Relaxed structures from a DFT study of interstitial N at the coincidence interface of Al-terminated θ-CuAl2(001) with TiN(001)

They can include metastable forms and reference structures, such as a clean host or a free molecule. Learned potentials proposed many of the starting structures, and made any amorphous part.

A periodic cell (Al48Cu24N33Ti32), relaxed in r2SCAN with the first 28 atoms held:
137
Lattice="6.0007 6.0007 0 -6.0007 6.0007 0 0 0 23.5933" pbc="T T T"
N 0.002 0.001 19.098
Ti 1.493 1.511 19.114
N -2.999 3.001 19.098
N 0.002 3.002 19.076
N 3.002 3.002 19.098
Ti -4.49 4.511 19.114
Ti -1.49 4.492 19.114
Ti 1.511 4.511 19.114
N -2.999 6.002 19.076
N 0.002 6.002 19.098
N 3.002 6.002 19.076
Ti -1.508 7.493 19.114
Ti 1.493 7.511 19.114
Ti 4.493 7.493 19.114
N 0.002 9.002 19.076
Ti -1.49 10.494 19.114
Cu 0.002 0.001 21.013
Cu -2.999 3.001 21.013
Cu 3.002 3.002 21.013
Cu 0.002 6.002 21.013
Al 0.997 2.007 22.212
Al -0.994 3.996 22.212
Al -3.994 5.007 22.212
Al 2.007 5.007 22.212
Al -2.004 6.997 22.212
Al 3.997 6.997 22.212
Al 0.997 8.007 22.212
Al -0.994 9.998 22.212
Al -0.952 2.044 1.008
Al 0.953 3.954 1.007
Al -2.043 5.043 1.007
Al 3.957 5.045 1.009
Al -3.956 6.961 1.008
Al 2.045 6.961 1.006
Al -0.952 8.045 1.013
Al 0.954 9.956 1.009
Cu -2.999 3 2.21
Cu 3 3.002 2.211
Cu -6 6 2.211
Cu 0.001 5.998 2.21
Al 0.964 2.034 3.401
Al -0.962 3.964 3.4
Al -3.964 5.034 3.401
Al 2.035 5.033 3.403
Al -2.038 6.964 3.398
Al 3.964 6.963 3.399
Al 0.963 8.034 3.396
Al -0.962 9.963 3.399
Cu -0.001 0.001 4.61
Cu 2.997 2.997 4.61
Cu -0.001 5.997 4.608
Cu 3.002 8.998 4.608
Al -0.954 2.043 5.818
Al 0.952 3.952 5.816
Al -2.044 5.037 5.806
Al 3.958 5.037 5.799
Al 2.046 6.95 5.794
Al -3.956 6.956 5.809
Al -0.954 8.046 5.792
Al 0.949 9.951 5.79
Cu 2.997 3.01 7.031
Cu 0.013 5.994 7.027
Cu 5.987 6 7.03
Cu 3.002 8.982 7.027
Al -3.965 5.033 8.089
Al -2.044 6.953 8.086
Al 0.944 8.051 8.128
Al -0.951 9.947 8.142
Al 0.953 2.042 8.173
Al -0.954 3.951 8.168
Al 2.052 5.048 8.155
Al 3.941 6.938 8.151
Cu 3.001 3.013 9.536
Cu 0.012 6.006 9.533
Cu 5.977 5.988 9.536
Cu 2.985 8.978 9.532
Al -1.631 4.623 10.748
Al -1.416 1.589 10.757
Al 1.4 4.406 10.758
Al -4.411 4.593 10.763
Al 4.419 4.571 10.753
Al -4.38 7.371 10.751
Al -1.601 7.403 10.761
Al 1.513 7.478 10.761
N -3.005 5.996 10.912
N 1.495 1.499 12.733
N -1.506 4.5 12.734
N 1.492 4.499 12.726
N 4.496 4.498 12.718
N -1.503 7.505 12.739
N 1.494 7.5 12.724
N 4.495 7.503 12.727
N 1.49 10.496 12.739
Ti 2.993 6.003 12.839
Ti -0.008 3 12.858
Ti 2.998 3 12.853
Ti -3.002 5.998 12.914
Ti -0.005 6.002 12.854
Ti 5.994 5.999 12.852
Ti -0.008 9.002 12.859
Ti 2.995 8.998 12.854
Ti -1.5 1.502 14.866
Ti 1.49 1.505 14.893
N -0.003 2.999 14.894
N 2.998 3.001 14.903
Ti -1.498 4.493 14.895
Ti 1.493 4.498 14.867
Ti 4.496 4.502 14.865
N -3.004 6 14.945
N -0.002 6 14.903
N 2.997 6 14.884
N 5.997 6.001 14.903
Ti -1.5 7.505 14.895
Ti 1.497 7.5 14.866
N -0.003 9.001 14.885
N 2.997 9 14.903
Ti 1.493 10.498 14.896
N 1.497 1.504 17.045
Ti 0 3 16.998
Ti 3 3.003 17.008
N -4.5 4.501 17.045
N -1.499 4.498 17.045
N 1.502 4.503 17.036
N 4.5 4.501 17.036
Ti -2.999 6.001 17.001
Ti 0.002 6.001 17.01
Ti 3 6.001 17
Ti 5.999 6 17.01
N -1.501 7.501 17.046
N 1.498 7.502 17.035
N 4.498 7.499 17.035
Ti 0.002 9 16.996
Ti 2.999 8.999 17.013
Cu 0 0.001 23.413
Cu -3 3.002 23.413
Cu 3.002 3.003 23.413
Cu 0.001 6.002 23.412

A periodic cell (Al48Cu24N33Ti32), relaxed in r2SCAN with the first 28 atoms held:
137
Lattice="6.0007 6.0007 0 -6.0007 6.0007 0 0 0 23.5933" pbc="T T T"
N 0.002 0.001 19.098
Ti 1.493 1.511 19.114
N -2.999 3.001 19.098
N 0.002 3.002 19.076
N 3.002 3.002 19.098
Ti -4.49 4.511 19.114
Ti -1.49 4.492 19.114
Ti 1.511 4.511 19.114
N -2.999 6.002 19.076
N 0.002 6.002 19.098
N 3.002 6.002 19.076
Ti -1.508 7.493 19.114
Ti 1.493 7.511 19.114
Ti 4.493 7.493 19.114
N 0.002 9.002 19.076
Ti -1.49 10.494 19.114
Cu 0.002 0.001 21.013
Cu -2.999 3.001 21.013
Cu 3.002 3.002 21.013
Cu 0.002 6.002 21.013
Al 0.997 2.007 22.212
Al -0.994 3.996 22.212
Al -3.994 5.007 22.212
Al 2.007 5.007 22.212
Al -2.004 6.997 22.212
Al 3.997 6.997 22.212
Al 0.997 8.007 22.212
Al -0.994 9.998 22.212
Al -0.966 2.057 1.008
Al 0.94 3.967 1.007
Al -2.057 5.058 0.993
Al 3.944 5.059 0.986
Al -3.97 6.976 1.005
Al 2.036 6.972 1.002
Al -0.97 8.063 0.998
Al 0.936 9.973 0.998
Cu 2.978 3.033 2.208
Cu -0.02 6.023 2.21
Cu 5.969 6.023 2.208
Cu 2.978 9.022 2.209
Al 0.904 8.096 3.348
Al 0.943 2.055 3.375
Al -0.976 3.978 3.392
Al -4.003 5.069 3.382
Al 2.004 5.069 3.397
Al -2.073 7 3.377
Al 3.927 6.995 3.396
Al -0.97 9.973 3.361
Cu -3.033 3.059 4.595
Cu 2.98 3.052 4.619
Cu -0.062 6.035 4.595
Cu 5.945 6.018 4.619
Al 3.86 5.136 5.643
Al -3.919 6.914 5.68
Al 1.813 7.185 5.743
Al -0.959 2.107 5.754
Al 0.89 3.956 5.753
Al -2.016 5.011 5.817
Al -0.998 8.073 5.822
Al 0.927 9.998 5.818
Cu 0.027 6.03 7.045
Cu -5.811 6.085 7.023
Cu -3.089 8.806 7.022
Cu 2.968 8.969 7.047
N 3.581 5.413 7.496
Al 0.891 2.104 8.211
Al -0.988 3.985 8.158
Al 1.9 4.833 8.155
Al -3.918 5.021 8.189
Al -2.027 6.91 8.19
Al 4.159 7.094 8.155
Al 0.838 8.157 8.18
Al -1.099 10.095 8.169
Cu -5.962 5.998 9.594
Cu 0.04 6.001 9.568
Cu -3.005 8.952 9.593
Cu 2.987 8.953 9.568
Al -1.444 1.525 10.788
Al 1.471 4.438 10.789
Al -1.548 4.54 10.773
Al 4.49 4.503 10.797
Al -4.427 7.419 10.802
Al -1.435 7.535 10.787
Al 1.538 7.453 10.795
Al 1.46 10.433 10.789
N -1.493 4.489 12.745
N 1.508 4.488 12.746
N -1.493 7.489 12.749
N 4.509 7.489 12.745
N 1.507 10.489 12.75
N -4.491 7.486 12.757
N 1.507 7.488 12.754
N -1.495 10.491 12.754
Ti 0 2.995 12.858
Ti -5.99 5.993 12.862
Ti -2.982 5.98 12.862
Ti 0.008 5.987 12.858
Ti 3.009 5.986 12.859
Ti -2.996 8.985 12.86
Ti 0.004 8.991 12.861
Ti 3.011 8.986 12.857
Ti -1.492 1.491 14.877
N 0.005 2.992 14.899
Ti -1.498 4.494 14.881
Ti 1.505 4.49 14.878
N -2.995 5.992 14.903
N 0.006 5.993 14.902
N 3.005 5.993 14.899
Ti -4.493 7.49 14.883
Ti -1.495 7.494 14.879
Ti 1.504 7.493 14.88
N -2.995 8.994 14.904
N 0.005 8.993 14.903
N 3.006 8.993 14.902
Ti -1.496 10.493 14.881
Ti 1.503 10.494 14.88
N 0.006 11.994 14.904
Ti 0.002 2.999 17.005
N -4.496 4.499 17.041
N -1.495 4.496 17.04
N 1.505 4.5 17.04
Ti -5.997 5.999 17.008
Ti -2.995 5.996 17.005
Ti 0.004 5.997 17.009
Ti 3.005 5.997 17.005
N -4.499 7.5 17.041
N -1.499 7.496 17.041
N 1.501 7.501 17.042
N 4.501 7.497 17.041
Ti -2.999 8.998 17.008
Ti 0.003 8.997 17.005
Ti 3.003 8.996 17.008
N -1.496 10.497 17.041
Cu -0.006 0.011 23.409
Cu -3.005 3.01 23.415
Cu 2.991 3.01 23.409
Cu -0.006 6.007 23.415

A periodic cell (Al48Cu24N33Ti32), relaxed in r2SCAN with the first 28 atoms held:
137
Lattice="6.0007 6.0007 0 -6.0007 6.0007 0 0 0 23.5933" pbc="T T T"
N 0.002 0.001 19.098
Ti 1.493 1.511 19.114
N -2.999 3.001 19.098
N 0.002 3.002 19.076
N 3.002 3.002 19.098
Ti -4.49 4.511 19.114
Ti -1.49 4.492 19.114
Ti 1.511 4.511 19.114
N -2.999 6.002 19.076
N 0.002 6.002 19.098
N 3.002 6.002 19.076
Ti -1.508 7.493 19.114
Ti 1.493 7.511 19.114
Ti 4.493 7.493 19.114
N 0.002 9.002 19.076
Ti -1.49 10.494 19.114
Cu 0.002 0.001 21.013
Cu -2.999 3.001 21.013
Cu 3.002 3.002 21.013
Cu 0.002 6.002 21.013
Al 0.997 2.007 22.212
Al -0.994 3.996 22.212
Al -3.994 5.007 22.212
Al 2.007 5.007 22.212
Al -2.004 6.997 22.212
Al 3.997 6.997 22.212
Al 0.997 8.007 22.212
Al -0.994 9.998 22.212
Al -0.986 2.024 1.033
Al 0.931 3.944 1.011
Al -2.075 5.033 1.014
Al 3.928 5.029 1.013
Al -3.99 6.95 1.023
Al 2.013 6.949 1.018
Al -0.982 8.027 1.029
Al 0.927 9.944 1.013
Cu 2.96 2.978 2.237
Cu -0.044 5.973 2.231
Cu 5.956 5.973 2.24
Cu 2.955 8.987 2.231
Al 0.896 2.006 3.42
Al -1.024 3.936 3.424
Al -4.027 5.01 3.436
Al 1.989 5.018 3.421
Al -2.099 6.929 3.41
Al 3.896 6.936 3.405
Al 0.913 8.004 3.411
Al -1.024 9.945 3.433
Cu 2.921 2.962 4.641
Cu -0.065 5.974 4.634
Cu 2.923 8.964 4.639
Cu 5.91 5.979 4.655
Al 0.843 3.898 5.792
Al -2.136 5.003 5.812
Al 3.844 5.021 5.816
Al -4.067 6.927 5.846
Al -1.042 8.017 5.827
Al 0.872 9.95 5.822
Al -1.073 2.003 5.859
Al 1.972 6.914 5.86
Cu -0.114 5.968 7.046
Cu 2.895 2.939 7.058
Cu 5.866 6.001 7.095
Cu 2.9 8.944 7.061
Al -4.016 5.045 8.125
Al 0.752 8.101 8.089
Al -1.1 9.987 8.128
Al 0.845 2.026 8.214
Al -1.032 3.929 8.168
Al 1.826 4.875 8.167
Al -2.137 6.923 8.178
Al 3.734 6.822 8.269
Cu -3.054 3.133 9.514
Cu 2.972 3.008 9.599
Cu -5.93 5.949 9.575
Cu -0.056 6.009 9.558
N 3.217 7.076 10.089
Al -1.187 1.729 10.748
Al 1.175 4.207 10.707
Al 1.484 7.506 10.686
Al -1.609 4.598 10.808
Al -4.363 7.353 10.791
Al -1.479 7.524 10.802
Al -1.299 10.308 10.769
Al 1.498 10.472 10.827
N -1.482 1.514 12.71
N 1.518 4.513 12.661
N 4.502 4.517 12.7
N 1.538 7.499 12.654
Ti -0.008 0.009 12.842
Ti 2.993 3.039 12.832
N -4.488 4.501 12.781
N -1.5 4.519 12.777
Ti 0.041 5.994 12.824
N -4.486 7.504 12.76
N -1.491 7.505 12.761
Ti -2.982 3.002 12.887
Ti -0.001 3.017 12.875
Ti -2.989 6.01 12.876
Ti 3.026 6.029 12.856
Ti 0.023 8.988 12.852
Ti 1.498 4.492 14.85
Ti -1.47 1.517 14.873
N -2.989 3.006 14.906
N 0.011 3.009 14.917
Ti -4.495 4.513 14.886
Ti -1.498 4.527 14.886
N -5.992 6.008 14.899
N -2.993 6.008 14.915
N 0.011 6.007 14.889
N 3.011 6.003 14.854
Ti -4.482 7.498 14.88
Ti -1.495 7.505 14.871
Ti 1.491 7.513 14.86
N -2.991 9.007 14.889
N 0.006 9.005 14.902
Ti -1.479 10.49 14.856
N -1.498 1.501 17.037
N 1.502 1.508 17.04
Ti 0.006 3.006 17.005
Ti 3.002 3.018 17.005
N -4.497 4.506 17.041
N -1.493 4.504 17.043
N 1.508 4.508 17.028
Ti -2.994 6.005 17.007
Ti 0.019 6.001 17.008
Ti 3.005 6.007 16.986
Ti 5.994 6.004 17.01
N -1.496 7.503 17.037
N 1.502 7.505 17.031
Ti 0.003 9.002 17.002
Ti 3.005 8.992 17.002
N -1.495 10.504 17.03
Cu 2.989 2.993 23.426
Cu -0.016 5.997 23.422
Cu 5.99 5.996 23.424
Cu 2.989 8.995 23.423

A periodic cell (Al48Cu24N33Ti32), relaxed in r2SCAN with the first 28 atoms held:
137
Lattice="6.0007 6.0007 0 -6.0007 6.0007 0 0 0 23.5933" pbc="T T T"
N 0.002 0.001 19.098
Ti 1.493 1.511 19.114
N -2.999 3.001 19.098
N 0.002 3.002 19.076
N 3.002 3.002 19.098
Ti -4.49 4.511 19.114
Ti -1.49 4.492 19.114
Ti 1.511 4.511 19.114
N -2.999 6.002 19.076
N 0.002 6.002 19.098
N 3.002 6.002 19.076
Ti -1.508 7.493 19.114
Ti 1.493 7.511 19.114
Ti 4.493 7.493 19.114
N 0.002 9.002 19.076
Ti -1.49 10.494 19.114
Cu 0.002 0.001 21.013
Cu -2.999 3.001 21.013
Cu 3.002 3.002 21.013
Cu 0.002 6.002 21.013
Al 0.997 2.007 22.212
Al -0.994 3.996 22.212
Al -3.994 5.007 22.212
Al 2.007 5.007 22.212
Al -2.004 6.997 22.212
Al 3.997 6.997 22.212
Al 0.997 8.007 22.212
Al -0.994 9.998 22.212
Al -0.935 2.027 1.004
Al 0.973 3.939 1.005
Al -2.028 5.031 1.022
Al 3.971 5.035 1.005
Al -3.939 6.947 0.976
Al 2.059 6.949 1
Al -0.933 8.024 1.009
Al 0.976 9.938 1.005
Cu -2.972 2.973 2.221
Cu -5.967 5.977 2.19
Cu 0.032 5.973 2.225
Cu -2.972 8.972 2.192
Al 0.99 2.012 3.362
Al -0.931 3.934 3.417
Al -3.921 5.001 3.397
Al 2.074 5.005 3.398
Al -1.998 6.926 3.397
Al 3.997 6.935 3.393
Al 1.007 7.997 3.423
Al -0.918 9.925 3.359
Cu -5.946 5.971 4.573
Cu 0.044 5.969 4.632
Cu -2.968 8.947 4.577
Cu 3.034 8.962 4.626
Al 3.998 5.004 5.677
Al -0.921 2.013 5.779
Al 0.999 3.928 5.793
Al -1.977 4.98 5.828
Al -3.888 6.893 5.752
Al 2.099 6.908 5.815
Al -0.92 8.007 5.811
Al 0.99 9.922 5.803
Cu -5.904 5.995 6.973
Cu -2.993 8.907 6.983
Cu 0.088 5.987 7.077
Cu 3.013 8.926 7.07
Al 0.942 2.055 8.114
Al -1.028 10.028 8.074
Al -0.947 3.95 8.174
Al 2.017 4.87 8.22
Al -3.921 5.004 8.153
Al -2.008 6.91 8.152
Al 4.141 7.02 8.203
Al 0.882 8.121 8.18
N 3.741 5.304 8.894
Cu 0.039 5.985 9.581
Cu -5.832 6.065 9.571
Cu -3.074 8.817 9.572
Cu 3.005 8.957 9.58
Al 4.225 4.759 10.681
Al -1.387 1.626 10.828
Al 1.364 4.368 10.823
Al -1.595 4.587 10.779
Al 1.541 7.452 10.804
Al -1.396 7.594 10.756
Al 1.389 10.383 10.755
Al 1.485 1.502 10.867
N 4.483 4.507 12.741
N -1.515 7.515 12.726
N 1.478 10.509 12.726
N -1.519 1.53 12.784
N 1.491 1.502 12.79
Ti 3.019 3.043 12.819
N -1.519 4.513 12.755
N 1.464 4.512 12.78
Ti 5.949 5.974 12.813
N 1.489 7.504 12.761
Ti -0.027 3.019 12.879
Ti -3.008 6.002 12.857
Ti -0.024 6.017 12.864
Ti 2.991 6.002 12.854
Ti -0.032 9.024 12.85
Ti 2.977 9.018 12.864
Ti -1.507 1.51 14.889
Ti 1.486 1.508 14.88
N -0.011 3.006 14.917
N 2.987 3.007 14.891
Ti -1.513 4.507 14.881
Ti 1.484 4.503 14.889
Ti 4.481 4.514 14.877
N -3.013 6.008 14.894
N -0.012 6.009 14.905
N 2.989 6.006 14.904
N 5.989 6.009 14.89
Ti -1.516 7.512 14.873
Ti 1.496 7.5 14.883
N -0.01 9.007 14.892
N 2.988 9.009 14.904
Ti 1.483 10.512 14.874
N 1.494 1.505 17.039
Ti -0.002 3.001 17.009
Ti 3 3.003 17.015
N -4.505 4.505 17.038
N -1.504 4.504 17.043
N 1.499 4.505 17.044
N 4.498 4.503 17.039
Ti -3.006 6.005 17
Ti -0.006 6.008 17.008
Ti 2.999 6.003 17.008
Ti 5.999 5.999 17.016
N -1.506 7.505 17.039
N 1.493 7.507 17.042
N 4.495 7.501 17.044
Ti -0.004 9.004 17.002
Ti 2.991 9.006 17.008
Cu -2.987 2.998 23.418
Cu 0.006 5.991 23.419
Cu -2.988 9 23.403
Cu 0.006 11.992 23.402

A periodic cell (Al48Cu24N33Ti32), relaxed in r2SCAN with the first 28 atoms held:
137
Lattice="6.0007 6.0007 0 -6.0007 6.0007 0 0 0 23.5933" pbc="T T T"
N 0.002 0.001 19.098
Ti 1.493 1.511 19.114
N -2.999 3.001 19.098
N 0.002 3.002 19.076
N 3.002 3.002 19.098
Ti -4.49 4.511 19.114
Ti -1.49 4.492 19.114
Ti 1.511 4.511 19.114
N -2.999 6.002 19.076
N 0.002 6.002 19.098
N 3.002 6.002 19.076
Ti -1.508 7.493 19.114
Ti 1.493 7.511 19.114
Ti 4.493 7.493 19.114
N 0.002 9.002 19.076
Ti -1.49 10.494 19.114
Cu 0.002 0.001 21.013
Cu -2.999 3.001 21.013
Cu 3.002 3.002 21.013
Cu 0.002 6.002 21.013
Al 0.997 2.007 22.212
Al -0.994 3.996 22.212
Al -3.994 5.007 22.212
Al 2.007 5.007 22.212
Al -2.004 6.997 22.212
Al 3.997 6.997 22.212
Al 0.997 8.007 22.212
Al -0.994 9.998 22.212
Al -0.953 2.05 0.981
Al 0.954 3.954 1
Al -2.043 5.044 1
Al 3.95 5.044 0.98
Al -3.947 6.959 0.98
Al 2.047 6.96 0.997
Al -0.952 8.045 1.002
Al 0.955 9.949 0.979
Cu -2.999 3 2.183
Cu -5.998 6 2.157
Cu 0.002 5.999 2.227
Cu -2.999 9.001 2.184
Al 0.971 2.043 3.344
Al -3.951 5.029 3.345
Al 3.954 6.968 3.343
Al -0.968 9.957 3.343
Al -0.965 3.96 3.398
Al 2.044 5.032 3.397
Al -2.041 6.965 3.395
Al 0.966 8.039 3.396
Cu -6 5.999 4.495
Cu 0.001 5.999 4.624
Cu -3 8.998 4.579
Cu 3.002 8.998 4.577
Al -0.959 2.074 5.729
Al 3.929 5.034 5.726
Al -3.925 6.96 5.725
Al 0.962 9.925 5.727
Al 0.962 3.959 5.804
Al -2.039 5.031 5.805
Al 2.043 6.962 5.804
Al -0.961 8.038 5.806
Cu 0 12 6.788
Cu -2.998 2.998 7.013
Cu 0 5.999 7.038
Cu -3 8.997 7.015
Al 0.942 2.103 8.047
Al -3.903 5.049 8.05
Al 3.895 6.943 8.049
Al -0.947 9.899 8.054
Al -0.982 3.968 8.167
Al 2.03 5.017 8.164
Al -2.039 6.972 8.16
Al 0.983 8.031 8.157
Cu -0.003 0.003 9.003
Cu 2.997 2.997 9.566
Cu -0.006 5.998 9.575
Cu 2.994 8.997 9.569
Al 1.429 1.437 10.777
Al 1.41 4.395 10.766
Al -1.614 4.586 10.766
Al 4.543 4.582 10.776
Al 1.565 7.447 10.772
Al 4.56 7.436 10.774
Al -1.43 7.595 10.77
Al 1.422 10.554 10.777
N -5.997 5.997 10.913
N -1.51 4.498 12.729
N 1.497 4.495 12.728
N -1.507 7.507 12.732
N 1.501 7.501 12.733
N 1.5 1.503 12.759
N 4.494 4.496 12.757
Ti -0.005 5.998 12.843
N 4.493 7.505 12.754
N 1.499 10.497 12.758
Ti -0.013 2.996 12.855
Ti 2.995 2.998 12.878
Ti -5.998 6.001 12.942
Ti -3.008 6.008 12.856
Ti 3.001 5.994 12.852
Ti 0 9.005 12.856
Ti 2.996 9.002 12.877
Ti 1.502 1.504 14.898
N -0.002 3.001 14.906
N 2.999 3.001 14.906
Ti -1.503 4.504 14.872
Ti 1.495 4.503 14.872
Ti 4.494 4.497 14.899
N -3.002 6 14.907
N -0.002 6.001 14.89
N 2.998 6 14.905
Ti -1.499 7.501 14.872
Ti 1.497 7.496 14.872
Ti 4.494 7.503 14.897
N -0.002 9 14.908
N 2.999 9.001 14.905
Ti 1.5 10.497 14.898
N 5.998 6 14.959
Ti 0.001 0.001 17.008
N 1.5 1.505 17.05
Ti 0.002 3.003 17.007
Ti 3 3 17.005
N -4.496 4.501 17.049
N -1.498 4.5 17.04
N 1.501 4.504 17.039
Ti -2.996 6 17.008
Ti -0.001 6.002 17.006
Ti 2.999 6 17.009
N -1.501 7.499 17.038
N 1.498 7.503 17.038
N 4.497 7.501 17.049
Ti 0 8.998 17.01
Ti 2.999 9 17.006
N -1.5 10.499 17.049
Cu -2.999 3.003 23.398
Cu 3.001 3.002 23.398
Cu -5.999 6.001 23.392
Cu 0 6.002 23.424

A slab (Al48Cu24N33Ti32), relaxed in r2SCAN with the first 28 atoms held:
137
Lattice="6.0007 6.0007 0 -6.0007 6.0007 0 0 0 34.26" pbc="T T F"
N 0.001 3.001 12.831
N -2.999 6.002 12.831
N 3.002 6.001 12.831
N 0.001 9.002 12.831
N 0.001 0.001 12.852
Ti 1.492 1.51 12.868
N -2.999 3.001 12.852
N 3.002 3.001 12.852
Ti -4.491 4.51 12.868
Ti -1.49 4.492 12.868
Ti 1.51 4.51 12.868
N 0.001 6.001 12.852
Ti -1.508 7.493 12.868
Ti 1.492 7.511 12.868
Ti 4.493 7.492 12.868
Ti -1.49 10.493 12.868
Cu 0.001 0.001 14.768
Cu -2.999 3.001 14.768
Cu 3.002 3.001 14.768
Cu 0.001 6.001 14.768
Al 0.996 2.006 15.966
Al -0.994 3.996 15.966
Al -3.994 5.006 15.966
Al 2.007 5.006 15.966
Al -2.004 6.997 15.966
Al 3.997 6.996 15.966
Al 0.996 8.007 15.966
Al -0.994 9.997 15.966
N -1.499 1.501 6.491
N 1.501 1.501 6.493
N -4.499 4.501 6.491
N -1.499 4.501 6.493
N 1.502 4.501 6.492
N 4.502 4.501 6.492
N -1.499 7.502 6.492
N 1.501 7.502 6.493
Ti 0.002 0.001 6.655
Ti -2.999 3.001 6.655
Ti 0.001 3.001 6.653
Ti 3.002 3.001 6.655
Ti -2.999 6.002 6.653
Ti 0.001 6.002 6.655
Ti 3.002 6.001 6.653
Ti 0.002 9.002 6.653
N 0.001 0.001 8.642
N -2.999 3.001 8.642
N 0.001 3.001 8.63
N 3.002 3.001 8.642
N -2.999 6.002 8.63
N 0.001 6.002 8.642
N 3.002 6.001 8.63
N 0.001 9.002 8.63
Ti -1.499 1.5 8.662
Ti 1.501 1.502 8.662
Ti -4.499 4.502 8.662
Ti -1.499 4.501 8.661
Ti 1.502 4.502 8.661
Ti -1.499 7.501 8.662
Ti 1.501 7.502 8.661
Ti -1.499 10.501 8.661
Ti 0.001 3.001 10.744
Ti -2.999 6.002 10.744
Ti 3.002 6.001 10.744
Ti 0.001 9.002 10.744
Ti 0.001 0.001 10.75
N 1.5 1.503 10.802
Ti -2.999 3.001 10.751
Ti 3.002 3.002 10.751
N -4.498 4.503 10.803
N -1.498 4.5 10.802
N 1.503 4.503 10.802
Ti 0.002 6.001 10.751
N -1.501 7.5 10.803
N 1.5 7.503 10.802
N 4.5 7.5 10.802
N -1.497 10.5 10.802
Cu -2.999 3.002 17.168
Cu 3.003 3.003 17.178
Cu -5.998 6.001 17.17
Cu 0.003 6.002 17.178
Al -0.951 2.046 18.344
Al 0.953 3.955 18.36
Al -2.038 5.044 18.354
Al 3.958 5.047 18.355
Al -3.953 6.965 18.354
Al 2.048 6.96 18.355
Al -0.951 8.048 18.364
Al 0.956 9.956 18.353
Cu -2.995 3.005 19.557
Cu 3.002 3.006 19.577
Cu -5.995 6.004 19.559
Cu 0.007 6.002 19.576
Al 0.969 2.045 20.745
Al -0.953 3.969 20.743
Al -3.954 5.043 20.725
Al 3.973 6.972 20.725
Al 0.965 8.044 20.741
Al -0.956 9.963 20.743
Al 2.046 5.045 20.757
Al -2.025 6.976 20.762
Cu -2.991 3.006 21.935
Cu -5.992 6.006 21.936
Cu 3.005 3.008 21.973
Cu 0.01 6.004 21.971
Al -0.929 2.068 23.116
Al 3.964 5.042 23.14
Al 2.045 6.962 23.135
Al 0.963 9.96 23.127
Al 0.986 3.983 23.191
Al -2.031 5.065 23.154
Al -3.932 6.97 23.157
Al -0.971 8.03 23.186
Cu 0.01 0.019 24.313
Cu -2.978 3.007 24.309
Cu 0.014 6.014 24.395
Cu -2.984 9.013 24.399
Al 0.995 2.048 25.532
Al -0.945 3.991 25.527
Al -3.924 5.074 25.475
Al 3.943 6.941 25.452
Al 0.978 8.076 25.477
Al -0.921 9.977 25.481
Al 2.044 5.043 25.575
Al -2.025 6.972 25.616
Cu -2.972 3.022 26.722
Cu -5.975 6.021 26.73
Cu 0.001 6.065 26.912
Cu -2.93 8.999 26.918
Al -0.978 2.019 27.747
Al -0.571 8.425 27.738
Al 0.887 3.882 27.781
Al 3.983 5.138 27.754
Al 2.129 6.997 27.758
Al -1.967 4.99 27.908
Al -3.997 7.023 27.908
Al 1.346 10.335 28.095
N -3.436 5.553 28.84
